Relaxed structures from a DFT study of these cases:
- Mo(CO)6 adsorbed on a full inhibitor layer of acetylacetone (enol) (bound by Hacac + OH* → C5H7O2* + H2O; 3.6 per nm²), less one molecule per cell, on amorphous Al2O3 with 7.2 OH per nm²
- the reaction [C5H7O2]* + Mo(CO)6 → [C5H7O2]Mo(CO)5* + CO at a full inhibitor layer of acetylacetone (enol) (bound by Hacac + OH* → C5H7O2* + H2O; 3.6 per nm²), less one molecule per cell, on amorphous Al2O3 with 7.2 OH per nm²
- the reaction Mo(CO)6 → Mo(CO)5* + CO at a full inhibitor layer of acetylacetone (enol) (bound by Hacac + OH* → C5H7O2* + H2O; 3.6 per nm²) on amorphous Al2O3 with 7.2 OH per nm²
- the reaction Mo(CO)6 → Mo(CO)5* + CO at a full inhibitor layer of acetylacetone (enol) (bound by Hacac + OH* → C5H7O2* + H2O; 3.6 per nm²), less one molecule per cell, on amorphous Al2O3 with 7.2 OH per nm²
- the reaction [C5H7O2]* + Mo(CO)6 → [C5H7O2]Mo(CO)5* + CO at a full inhibitor layer of acetylacetone (enol) (bound by Hacac + OH* → C5H7O2* + H2O; 3.6 per nm²) on amorphous Al2O3 with 7.2 OH per nm²
- Mo(CO)6 adsorbed on a full inhibitor layer of acetylacetone (enol) (bound by Hacac + OH* → C5H7O2* + H2O; 3.6 per nm²) on amorphous Al2O3 with 7.2 OH per nm²

They can include metastable forms and reference structures, such as a clean host or a free molecule. Learned potentials proposed many of the starting structures, and made any amorphous part.

A slab (Al36C26H38MoO71), relaxed in r2SCAN+rVV10 with the first 52 atoms held:
172
Lattice="10.3634 0 0 -0.0736 10.699 0 0 0 32.5" pbc="T T F"
H 0.559 4.656 6
H 9.607 0.713 6.199
H 5.632 10.403 6.731
O 0.467 5.129 6.829
O 9.748 10.666 6.761
H 9.216 6.821 7.071
O 5.081 10.394 7.52
H 5.85 3.325 7.611
H 1.074 0.032 7.696
O 8.667 6.339 7.703
O 9.895 2.857 7.856
O 7.309 9.059 7.923
O 7.394 1.112 8.008
O 5.21 2.731 8.013
O 2.407 3.369 8.13
Al 9.449 4.684 8.081
Al 1.776 5.05 8.104
O 2.843 6.349 8.106
Al 8.641 10.293 8.097
O 1.708 0.529 8.281
Al 1.059 2.227 8.485
Al 5.694 1.061 8.626
O 7.882 4.029 8.639
O 9.609 8.793 8.656
Al 8.473 2.212 8.85
Al 5.698 9.097 8.78
Al 8.071 7.672 8.858
O 3.776 9.044 9.201
Al 3.864 3.176 9.336
O 0.419 4.942 9.326
O 9.387 0.712 9.424
Al 3.141 7.388 9.432
O 4.031 1.361 9.509
O 6.329 7.542 9.528
Al 2.936 10.63 9.5
O 5.972 10.427 9.972
Al 6.879 4.149 10.114
O 0.801 2.328 10.245
O 5.134 4.168 10.174
Al 10.305 8.272 10.16
O 1.593 7.613 10.329
O 9.011 7.104 10.36
O 7.605 2.534 10.503
O 2.728 4.054 10.619
Al 0.226 0.58 10.739
O 4.096 6.629 10.674
Al 0.954 4.024 10.781
O 1.936 10.629 10.955
O 7.274 5.504 11.122
Al 5.875 6.843 11.183
O 9.971 9.604 11.252
Al 4.009 4.947 11.604
Al 5.904 10.108 11.643
Al 8.875 5.953 11.72
O 10.021 4.59 11.904
Al 8.028 1.832 12.082
Al 2.011 7.28 12.077
O 9.713 1.263 12.209
O 6.443 8.436 12.194
O 6.828 0.631 12.548
O 2.497 5.657 12.541
O 4.401 10.456 12.541
O 5.232 5.986 12.616
O 4.559 3.53 12.727
O 0.293 7.43 12.651
Al 2.547 10.397 12.69
Al 10.092 9.12 12.898
O 2.728 8.55 13.092
O 7.727 3.17 13.178
O 2.382 1.355 13.409
O 8.623 5.942 13.586
O 0.838 10.235 13.577
Al 0.323 1.215 13.748
Al 6.061 3.288 13.747
Al 3.542 2.572 13.829
Al 9.586 4.326 13.767
O 0.4 2.986 13.932
Al 7.138 8.431 13.882
Al 5.427 0.211 14.015
O 8.898 8.533 14.045
Al 2.306 5.317 14.26
Al 5.181 6.109 14.317
Al 10.026 7.003 14.413
O 5.1 1.871 14.481
H 1.195 3.25 14.47
O 0.596 5.501 14.495
O 6.74 9.967 14.663
O 2.762 3.766 14.809
O 3.521 6.577 14.839
O 6.046 4.656 14.855
O 6.536 7.112 14.863
Al 2.917 8.291 14.948
O 9.348 1.057 14.997
O 4.043 9.786 15.054
O 1.068 8.087 15.237
O 8.733 4.129 15.414
Al 7.572 5.556 15.363
H 0.652 8.852 15.67
Al 8.035 0.005 15.774
H 4.277 9.858 15.992
O 7.39 1.679 16.127
Al 9.027 2.542 16.106
O 9.114 6.616 16.098
H 2.48 0.918 16.312
O 0.488 2.54 16.504
O 9.358 9.838 16.668
H 6.737 1.844 16.811
H 1.293 6.628 16.815
H 0.886 4.916 16.853
H 3.221 5.635 16.92
H 3.075 2.389 17.041
O 3.148 8.365 16.972
O 6.857 5.606 17.117
C 2.457 1.506 17.237
C 9.623 6.146 17.224
O 6.794 10.066 17.157
C 0.707 5.884 17.338
H 4.805 6.195 17.346
C 1.053 1.938 17.479
C 3.771 6.15 17.699
C 9.445 9.539 17.921
H 1.215 9.742 17.93
O 8.748 2.703 17.979
C 3.283 7.551 17.954
H 2.862 0.913 18.053
C 7.461 5.613 18.23
O 5.643 2.138 18.316
C 8.84 5.825 18.312
H 0.609 8.134 18.289
C 7.061 9.54 18.282
H 1.009 5.806 18.381
C 0.423 9.198 18.438
H 5.672 8.03 18.479
H 3.749 5.55 18.605
C 0.397 1.715 18.692
C 8.36 9.423 18.771
C 9.464 2.188 18.905
C 5.924 8.949 19.014
H 5.052 9.596 18.962
C 5.113 1.721 19.247
H 9.344 5.59 19.239
H 6.155 4.363 19.337
C 3.042 7.83 19.319
H 0.931 1.231 19.497
C 6.668 5.317 19.46
H 0.474 9.385 19.509
H 5.895 6.077 19.595
H 8.52 9.061 19.777
O 3.144 10.184 19.758
H 3.005 6.924 19.911
H 6.161 8.69 20.044
C 2.933 8.984 20.122
H 8.043 1.335 20.223
O 2.351 3.809 20.21
C 8.829 2.095 20.256
C 2.866 2.798 20.402
H 7.289 5.289 20.353
H 8.347 3.042 20.505
Mo 4.094 1.261 20.935
H 9.542 1.826 21.033
C 2.597 8.739 21.572
C 5.609 0.111 21.691
C 5.071 2.708 21.808
H 2.287 7.715 21.764
H 1.799 9.421 21.875
H 3.463 8.967 22.201
O 6.456 10.326 22.177
O 5.672 3.56 22.308
C 2.968 1.051 22.641
O 2.359 1.044 23.611
O 0.373 5.343 25.742
C 9.701 5.661 26.048

A slab (Al36C25H38MoO70), relaxed in r2SCAN+rVV10 with the first 52 atoms held:
170
Lattice="10.3634 0 0 -0.0736 10.699 0 0 0 32.5" pbc="T T F"
H 0.559 4.656 6
H 9.607 0.713 6.199
H 5.632 10.403 6.731
O 0.467 5.129 6.829
O 9.748 10.666 6.761
H 9.216 6.821 7.071
O 5.081 10.394 7.52
H 5.85 3.325 7.611
H 1.074 0.032 7.696
O 8.667 6.339 7.703
O 9.895 2.857 7.856
O 7.309 9.059 7.923
O 7.394 1.112 8.008
O 5.21 2.731 8.013
O 2.407 3.369 8.13
Al 9.449 4.684 8.081
Al 1.776 5.05 8.104
O 2.843 6.349 8.106
Al 8.641 10.293 8.097
O 1.708 0.529 8.281
Al 1.059 2.227 8.485
Al 5.694 1.061 8.626
O 7.882 4.029 8.639
O 9.609 8.793 8.656
Al 8.473 2.212 8.85
Al 5.698 9.097 8.78
Al 8.071 7.672 8.858
O 3.776 9.044 9.201
Al 3.864 3.176 9.336
O 0.419 4.942 9.326
O 9.387 0.712 9.424
Al 3.141 7.388 9.432
O 4.031 1.361 9.509
O 6.329 7.542 9.528
Al 2.936 10.63 9.5
O 5.972 10.427 9.972
Al 6.879 4.149 10.114
O 0.801 2.328 10.245
O 5.134 4.168 10.174
Al 10.305 8.272 10.16
O 1.593 7.613 10.329
O 9.011 7.104 10.36
O 7.605 2.534 10.503
O 2.728 4.054 10.619
Al 0.226 0.58 10.739
O 4.096 6.629 10.674
Al 0.954 4.024 10.781
O 1.936 10.629 10.955
O 7.274 5.504 11.122
Al 5.875 6.843 11.183
O 9.971 9.604 11.252
Al 4.009 4.947 11.604
Al 5.904 10.108 11.643
Al 8.875 5.953 11.72
O 10.022 4.591 11.904
Al 8.027 1.832 12.083
Al 2.012 7.28 12.077
O 9.712 1.263 12.209
O 6.444 8.436 12.194
O 6.829 0.63 12.548
O 2.498 5.657 12.542
O 4.401 10.457 12.541
O 5.231 5.987 12.616
O 4.559 3.53 12.727
O 0.293 7.431 12.651
Al 2.547 10.397 12.69
Al 10.092 9.121 12.897
O 2.728 8.55 13.092
O 7.726 3.17 13.177
O 2.382 1.356 13.408
O 8.624 5.943 13.586
O 0.838 10.235 13.577
Al 0.323 1.215 13.748
Al 6.06 3.289 13.746
Al 3.542 2.573 13.829
Al 9.589 4.328 13.767
O 0.401 2.986 13.931
Al 7.139 8.431 13.882
Al 5.428 0.212 14.014
O 8.898 8.533 14.044
Al 2.307 5.318 14.261
Al 5.181 6.11 14.317
Al 10.027 7.004 14.413
O 5.1 1.871 14.481
H 1.195 3.249 14.471
O 0.598 5.502 14.495
O 6.74 9.968 14.664
O 2.763 3.767 14.81
O 3.522 6.579 14.84
O 6.047 4.657 14.854
O 6.537 7.112 14.863
Al 2.918 8.292 14.947
O 9.348 1.057 14.997
O 4.043 9.786 15.053
O 1.069 8.089 15.237
O 8.735 4.13 15.412
Al 7.573 5.557 15.361
H 0.653 8.855 15.667
Al 8.033 0.008 15.774
H 4.276 9.86 15.991
O 7.39 1.683 16.123
Al 9.028 2.543 16.104
O 9.113 6.616 16.099
H 2.469 0.914 16.293
O 0.488 2.541 16.502
O 9.353 9.838 16.669
H 6.736 1.849 16.807
H 0.893 4.93 16.848
H 1.289 6.646 16.827
H 3.219 5.639 16.927
H 3.078 2.369 17.042
O 3.146 8.369 16.974
O 6.856 5.605 17.115
C 2.452 1.49 17.226
C 9.622 6.146 17.225
O 6.789 10.073 17.158
C 0.707 5.892 17.341
H 4.804 6.203 17.348
C 1.051 1.931 17.473
C 3.771 6.156 17.704
C 9.439 9.535 17.921
H 1.216 9.679 17.893
H 2.852 0.883 18.035
O 8.749 2.703 17.977
C 3.281 7.557 17.957
C 7.46 5.611 18.229
O 5.645 2.139 18.316
C 8.838 5.822 18.312
C 7.054 9.545 18.282
H 1.006 5.805 18.384
H 0.567 8.116 18.373
C 0.415 9.193 18.444
H 5.666 8.036 18.484
H 3.752 5.558 18.611
C 0.397 1.709 18.686
C 8.352 9.42 18.77
C 9.465 2.187 18.902
C 5.916 8.958 19.015
H 5.043 9.604 18.957
C 5.105 1.729 19.245
H 9.343 5.586 19.238
H 6.13 4.377 19.33
C 3.038 7.838 19.322
H 0.931 1.225 19.491
C 6.665 5.319 19.459
H 0.483 9.453 19.498
H 5.911 6.095 19.604
H 8.512 9.053 19.774
O 3.134 10.193 19.753
H 3.002 6.933 19.916
H 6.15 8.705 20.047
C 2.924 8.994 20.121
H 8.089 1.289 20.236
O 2.329 3.82 20.199
C 8.832 2.093 20.254
H 7.289 5.27 20.349
C 2.845 2.81 20.391
H 8.297 3.017 20.48
Mo 4.076 1.276 20.928
H 9.556 1.877 21.038
C 2.581 8.755 21.571
C 5.595 0.131 21.684
C 5.047 2.73 21.795
H 2.281 7.728 21.768
H 1.772 9.429 21.862
H 3.438 8.998 22.204
O 6.445 10.35 22.167
O 5.643 3.589 22.289
C 2.952 1.063 22.636
O 2.344 1.058 23.606

A slab (Al36C21H32MoO70), relaxed in r2SCAN+rVV10 with the first 52 atoms held:
160
Lattice="10.3634 0 0 -0.0736 10.699 0 0 0 32.5" pbc="T T F"
H 0.559 4.656 6
H 9.607 0.713 6.199
H 5.632 10.403 6.731
O 0.467 5.129 6.829
O 9.748 10.666 6.761
H 9.216 6.821 7.071
O 5.081 10.394 7.52
H 5.85 3.325 7.611
H 1.074 0.032 7.696
O 8.667 6.339 7.703
O 9.895 2.857 7.856
O 7.309 9.059 7.923
O 7.394 1.112 8.008
O 5.21 2.731 8.013
O 2.407 3.369 8.13
Al 9.449 4.684 8.081
Al 1.776 5.05 8.104
O 2.843 6.349 8.106
Al 8.641 10.293 8.097
O 1.708 0.529 8.281
Al 1.059 2.227 8.485
Al 5.694 1.061 8.626
O 7.882 4.029 8.639
O 9.609 8.793 8.656
Al 8.473 2.212 8.85
Al 5.698 9.097 8.78
Al 8.071 7.672 8.858
O 3.776 9.044 9.201
Al 3.864 3.176 9.336
O 0.419 4.942 9.326
O 9.387 0.712 9.424
Al 3.141 7.388 9.432
O 4.031 1.361 9.509
O 6.329 7.542 9.528
Al 2.936 10.63 9.5
O 5.972 10.427 9.972
Al 6.879 4.149 10.114
O 0.801 2.328 10.245
O 5.134 4.168 10.174
Al 10.305 8.272 10.16
O 1.593 7.613 10.329
O 9.011 7.104 10.36
O 7.605 2.534 10.503
O 2.728 4.054 10.619
Al 0.226 0.58 10.739
O 4.096 6.629 10.674
Al 0.954 4.024 10.781
O 1.936 10.629 10.955
O 7.274 5.504 11.122
Al 5.875 6.843 11.183
O 9.971 9.604 11.252
Al 4.009 4.947 11.604
Al 5.898 10.113 11.637
Al 8.884 5.95 11.721
O 10.026 4.575 11.917
Al 8.026 1.829 12.084
Al 2.006 7.264 12.07
O 9.713 1.266 12.22
O 6.43 8.446 12.193
O 4.392 10.485 12.499
O 6.831 0.623 12.553
O 2.499 5.649 12.555
O 5.23 5.987 12.62
O 0.27 7.401 12.616
O 4.553 3.535 12.727
Al 2.548 10.399 12.686
Al 10.1 9.105 12.894
O 2.719 8.543 13.069
O 7.729 3.163 13.19
O 2.362 1.366 13.387
O 8.619 5.921 13.592
O 0.836 10.229 13.58
Al 6.057 3.299 13.74
Al 0.309 1.195 13.766
Al 3.535 2.565 13.815
Al 9.59 4.314 13.779
Al 7.131 8.456 13.876
Al 5.403 0.217 14
O 0.363 2.954 14.029
O 8.886 8.525 14.018
Al 2.311 5.317 14.283
Al 5.174 6.119 14.324
Al 10.019 6.989 14.385
O 5.106 1.885 14.476
H 1.212 3.237 14.481
O 0.595 5.485 14.502
O 6.726 9.982 14.687
O 2.732 3.739 14.808
O 6.541 7.121 14.836
O 6.051 4.661 14.854
O 3.52 6.556 14.874
Al 2.902 8.316 14.933
O 4.036 9.875 14.944
O 9.322 1.023 15.041
O 1.007 8.065 15.141
Al 7.577 5.567 15.332
O 8.743 4.137 15.439
H 0.641 8.82 15.622
Al 7.951 0.047 15.82
H 4.22 9.863 15.899
Al 9.073 2.545 16.111
O 9.116 6.639 16.075
O 7.407 1.74 16.2
O 0.537 2.383 16.56
O 3.087 8.501 16.74
H 6.735 1.95 16.849
H 3.122 2.529 16.935
H 0.965 5.18 16.896
O 9.144 9.862 16.851
H 2.636 0.839 16.978
H 1.28 6.905 16.976
O 6.816 5.725 17.078
C 9.604 6.287 17.242
H 3.23 7.652 17.163
O 6.556 10.222 17.193
C 0.701 6.102 17.426
C 2.585 1.783 17.53
C 1.157 2.197 17.651
O 8.788 2.845 17.988
H 0.833 8.897 17.958
C 9.139 9.524 18.093
C 7.383 5.899 18.188
C 8.77 6.054 18.318
C 6.72 9.732 18.347
H 3.054 1.651 18.503
H 0.942 5.989 18.482
H 4.768 8.924 18.511
O 5.732 2.382 18.682
C 0.118 9.263 18.696
C 0.541 2.357 18.899
C 7.987 9.436 18.871
C 9.554 2.687 18.993
C 5.472 9.478 19.138
H 0.507 10.221 19.059
H 5.61 6.479 19.194
H 9.218 5.95 19.296
C 6.502 5.885 19.401
H 4.983 10.432 19.352
H 0.061 8.583 19.546
H 6.167 4.862 19.586
H 1.115 2.209 19.803
C 5.344 2.353 19.753
H 8.072 9.073 19.886
H 5.663 8.956 20.074
C 8.907 2.842 20.338
H 8.296 3.746 20.343
H 7.008 6.261 20.288
H 8.24 1.991 20.503
O 2.597 4.66 20.868
O 2.514 0.011 21.018
H 9.632 2.881 21.149
C 3.261 0.851 21.218
C 3.305 3.815 21.161
Mo 4.625 2.321 21.681
C 5.985 0.853 22.137
C 5.988 3.733 22.276
O 6.753 0.041 22.371
O 6.743 4.504 22.65
C 3.893 2.304 23.598
O 3.48 2.303 24.662

A slab (Al36C21H32MoO70), relaxed in r2SCAN+rVV10 with the first 52 atoms held:
160
Lattice="10.3634 0 0 -0.0736 10.699 0 0 0 32.5" pbc="T T F"
H 0.559 4.656 6
H 9.607 0.713 6.199
H 5.632 10.403 6.731
O 0.467 5.129 6.829
O 9.748 10.666 6.761
H 9.216 6.821 7.071
O 5.081 10.394 7.52
H 5.85 3.325 7.611
H 1.074 0.032 7.696
O 8.667 6.339 7.703
O 9.895 2.857 7.856
O 7.309 9.059 7.923
O 7.394 1.112 8.008
O 5.21 2.731 8.013
O 2.407 3.369 8.13
Al 9.449 4.684 8.081
Al 1.776 5.05 8.104
O 2.843 6.349 8.106
Al 8.641 10.293 8.097
O 1.708 0.529 8.281
Al 1.059 2.227 8.485
Al 5.694 1.061 8.626
O 7.882 4.029 8.639
O 9.609 8.793 8.656
Al 8.473 2.212 8.85
Al 5.698 9.097 8.78
Al 8.071 7.672 8.858
O 3.776 9.044 9.201
Al 3.864 3.176 9.336
O 0.419 4.942 9.326
O 9.387 0.712 9.424
Al 3.141 7.388 9.432
O 4.031 1.361 9.509
O 6.329 7.542 9.528
Al 2.936 10.63 9.5
O 5.972 10.427 9.972
Al 6.879 4.149 10.114
O 0.801 2.328 10.245
O 5.134 4.168 10.174
Al 10.305 8.272 10.16
O 1.593 7.613 10.329
O 9.011 7.104 10.36
O 7.605 2.534 10.503
O 2.728 4.054 10.619
Al 0.226 0.58 10.739
O 4.096 6.629 10.674
Al 0.954 4.024 10.781
O 1.936 10.629 10.955
O 7.274 5.504 11.122
Al 5.875 6.843 11.183
O 9.971 9.604 11.252
Al 4.009 4.947 11.604
Al 5.899 10.113 11.637
Al 8.884 5.95 11.72
O 10.026 4.574 11.917
Al 8.025 1.829 12.084
Al 2.006 7.264 12.07
O 9.712 1.266 12.22
O 6.43 8.446 12.193
O 4.391 10.484 12.499
O 6.831 0.624 12.553
O 2.498 5.649 12.555
O 5.23 5.987 12.62
O 0.27 7.4 12.616
O 4.553 3.535 12.727
Al 2.547 10.4 12.686
Al 10.1 9.105 12.894
O 2.718 8.543 13.07
O 7.729 3.163 13.191
O 2.362 1.366 13.385
O 8.619 5.921 13.591
O 0.835 10.229 13.58
Al 6.056 3.298 13.741
Al 0.306 1.194 13.767
Al 3.534 2.565 13.815
Al 9.588 4.314 13.779
Al 7.13 8.455 13.875
Al 5.399 0.216 14.001
O 0.36 2.953 14.032
O 8.885 8.525 14.017
Al 2.31 5.316 14.283
Al 5.173 6.118 14.324
Al 10.017 6.989 14.384
O 5.104 1.884 14.476
H 1.209 3.236 14.483
O 0.593 5.484 14.502
O 6.723 9.981 14.686
O 2.73 3.739 14.808
O 6.541 7.121 14.837
O 6.05 4.66 14.856
O 3.519 6.556 14.874
Al 2.901 8.316 14.933
O 4.032 9.876 14.945
O 9.321 1.02 15.043
O 1.006 8.064 15.14
Al 7.575 5.567 15.334
O 8.742 4.139 15.439
H 0.641 8.815 15.629
Al 7.944 0.051 15.819
H 4.214 9.866 15.9
Al 9.07 2.546 16.109
O 9.115 6.641 16.074
O 7.401 1.745 16.189
O 0.531 2.387 16.566
O 3.084 8.5 16.74
H 6.726 1.959 16.834
H 3.111 2.543 16.935
H 0.963 5.182 16.896
O 9.127 9.862 16.859
H 2.636 0.85 17.016
H 1.28 6.907 16.976
O 6.815 5.728 17.08
C 9.603 6.29 17.242
H 3.229 7.652 17.163
O 6.54 10.238 17.189
C 0.7 6.105 17.426
C 2.579 1.807 17.547
C 1.148 2.213 17.66
O 8.775 2.845 17.984
H 0.802 8.882 17.98
C 9.116 9.533 18.103
C 7.381 5.909 18.189
C 8.769 6.062 18.319
C 6.697 9.757 18.347
H 3.05 1.701 18.522
H 0.941 5.992 18.482
H 4.749 8.942 18.52
O 5.735 2.41 18.68
C 0.092 9.271 18.711
C 0.528 2.379 18.905
C 7.961 9.455 18.877
C 9.538 2.7 18.992
C 5.445 9.519 19.136
H 0.492 10.233 19.051
H 5.664 6.598 19.214
H 9.217 5.96 19.298
H 4.947 10.475 19.314
C 6.497 5.918 19.399
H 6.067 4.925 19.541
H 0.029 8.611 19.575
H 1.1 2.242 19.812
C 5.347 2.383 19.752
H 8.041 9.099 19.895
H 5.63 9.026 20.089
C 8.885 2.858 20.334
H 8.235 3.733 20.317
H 7.027 6.218 20.302
H 8.256 1.981 20.519
O 2.584 4.677 20.856
O 2.522 0.034 21.007
H 9.607 2.947 21.144
C 3.265 0.875 21.212
C 3.299 3.839 21.154
Mo 4.623 2.351 21.678
C 5.988 0.891 22.143
C 5.978 3.769 22.278
O 6.755 0.08 22.382
O 6.728 4.544 22.654
C 3.884 2.33 23.592
O 3.467 2.324 24.655

A slab (Al36C21H32MoO70), relaxed in r2SCAN+rVV10 with the first 52 atoms held:
160
Lattice="10.3634 0 0 -0.0736 10.699 0 0 0 32.5" pbc="T T F"
H 0.559 4.656 6
H 9.607 0.713 6.199
H 5.632 10.403 6.731
O 0.467 5.129 6.829
O 9.748 10.666 6.761
H 9.216 6.821 7.071
O 5.081 10.394 7.52
H 5.85 3.325 7.611
H 1.074 0.032 7.696
O 8.667 6.339 7.703
O 9.895 2.857 7.856
O 7.309 9.059 7.923
O 7.394 1.112 8.008
O 5.21 2.731 8.013
O 2.407 3.369 8.13
Al 9.449 4.684 8.081
Al 1.776 5.05 8.104
O 2.843 6.349 8.106
Al 8.641 10.293 8.097
O 1.708 0.529 8.281
Al 1.059 2.227 8.485
Al 5.694 1.061 8.626
O 7.882 4.029 8.639
O 9.609 8.793 8.656
Al 8.473 2.212 8.85
Al 5.698 9.097 8.78
Al 8.071 7.672 8.858
O 3.776 9.044 9.201
Al 3.864 3.176 9.336
O 0.419 4.942 9.326
O 9.387 0.712 9.424
Al 3.141 7.388 9.432
O 4.031 1.361 9.509
O 6.329 7.542 9.528
Al 2.936 10.63 9.5
O 5.972 10.427 9.972
Al 6.879 4.149 10.114
O 0.801 2.328 10.245
O 5.134 4.168 10.174
Al 10.305 8.272 10.16
O 1.593 7.613 10.329
O 9.011 7.104 10.36
O 7.605 2.534 10.503
O 2.728 4.054 10.619
Al 0.226 0.58 10.739
O 4.096 6.629 10.674
Al 0.954 4.024 10.781
O 1.936 10.629 10.955
O 7.274 5.504 11.122
Al 5.875 6.843 11.183
O 9.971 9.604 11.252
Al 4.009 4.947 11.604
Al 5.899 10.113 11.638
Al 8.884 5.95 11.721
O 10.025 4.573 11.917
Al 8.026 1.829 12.084
Al 2.005 7.264 12.07
O 9.712 1.266 12.221
O 6.429 8.446 12.193
O 4.39 10.484 12.498
O 6.83 0.625 12.552
O 2.497 5.649 12.555
O 5.23 5.987 12.62
O 0.269 7.4 12.614
O 4.554 3.535 12.727
Al 2.546 10.398 12.686
Al 10.099 9.104 12.894
O 2.717 8.542 13.069
O 7.732 3.163 13.192
O 2.359 1.367 13.385
O 8.618 5.92 13.59
O 0.836 10.228 13.579
Al 6.057 3.297 13.742
Al 0.307 1.192 13.768
Al 3.533 2.566 13.813
Al 9.583 4.312 13.779
Al 7.129 8.453 13.875
Al 5.394 0.215 14.002
O 0.355 2.951 14.036
O 8.884 8.524 14.017
Al 2.308 5.316 14.282
Al 5.173 6.117 14.325
Al 10.015 6.987 14.383
O 5.102 1.883 14.476
H 1.204 3.235 14.484
O 0.592 5.484 14.5
O 6.719 9.979 14.683
O 2.73 3.739 14.806
O 6.54 7.12 14.838
O 6.049 4.659 14.856
O 3.518 6.556 14.873
Al 2.899 8.314 14.932
O 4.027 9.877 14.945
O 9.322 1.016 15.047
O 1.004 8.063 15.139
Al 7.574 5.566 15.338
O 8.742 4.139 15.441
H 0.642 8.811 15.634
Al 7.934 0.055 15.818
H 4.206 9.87 15.9
Al 9.073 2.544 16.107
O 9.114 6.639 16.075
O 7.397 1.754 16.177
O 0.536 2.386 16.566
O 3.081 8.498 16.74
H 6.722 1.97 16.821
H 3.113 2.554 16.924
H 0.969 5.189 16.893
O 9.097 9.859 16.869
H 2.648 0.86 17.033
H 1.278 6.915 16.976
O 6.815 5.722 17.084
C 9.603 6.288 17.242
H 3.234 7.651 17.16
O 6.511 10.261 17.18
C 0.702 6.109 17.425
C 2.588 1.825 17.549
C 1.155 2.225 17.661
O 8.776 2.83 17.981
H 0.744 8.84 18.015
C 9.073 9.533 18.114
C 7.384 5.896 18.193
C 8.772 6.051 18.319
C 6.654 9.78 18.339
H 3.062 1.736 18.525
H 0.944 5.997 18.481
H 4.717 8.937 18.518
O 5.756 2.432 18.698
C 0.043 9.27 18.733
C 0.535 2.397 18.905
C 7.911 9.463 18.878
C 9.541 2.7 18.99
H 0.462 10.237 19.032
C 5.392 9.558 19.117
H 4.871 10.511 19.232
H 9.224 5.942 19.295
H 5.821 6.771 19.303
H 5.882 5.024 19.429
C 6.501 5.922 19.402
H -0.029 8.644 19.622
H 1.109 2.272 19.813
C 5.362 2.396 19.766
H 7.979 9.111 19.898
H 5.567 9.117 20.097
C 8.884 2.851 20.331
H 8.205 3.704 20.307
H 7.063 6.023 20.329
H 8.285 1.956 20.526
O 2.599 4.683 20.875
O 2.518 0.048 20.987
H 9.604 2.971 21.139
C 3.266 0.882 21.205
C 3.31 3.842 21.171
Mo 4.628 2.347 21.689
C 5.984 0.875 22.144
C 5.991 3.754 22.298
O 6.746 0.058 22.375
O 6.746 4.523 22.676
C 3.883 2.319 23.6
O 3.466 2.307 24.663
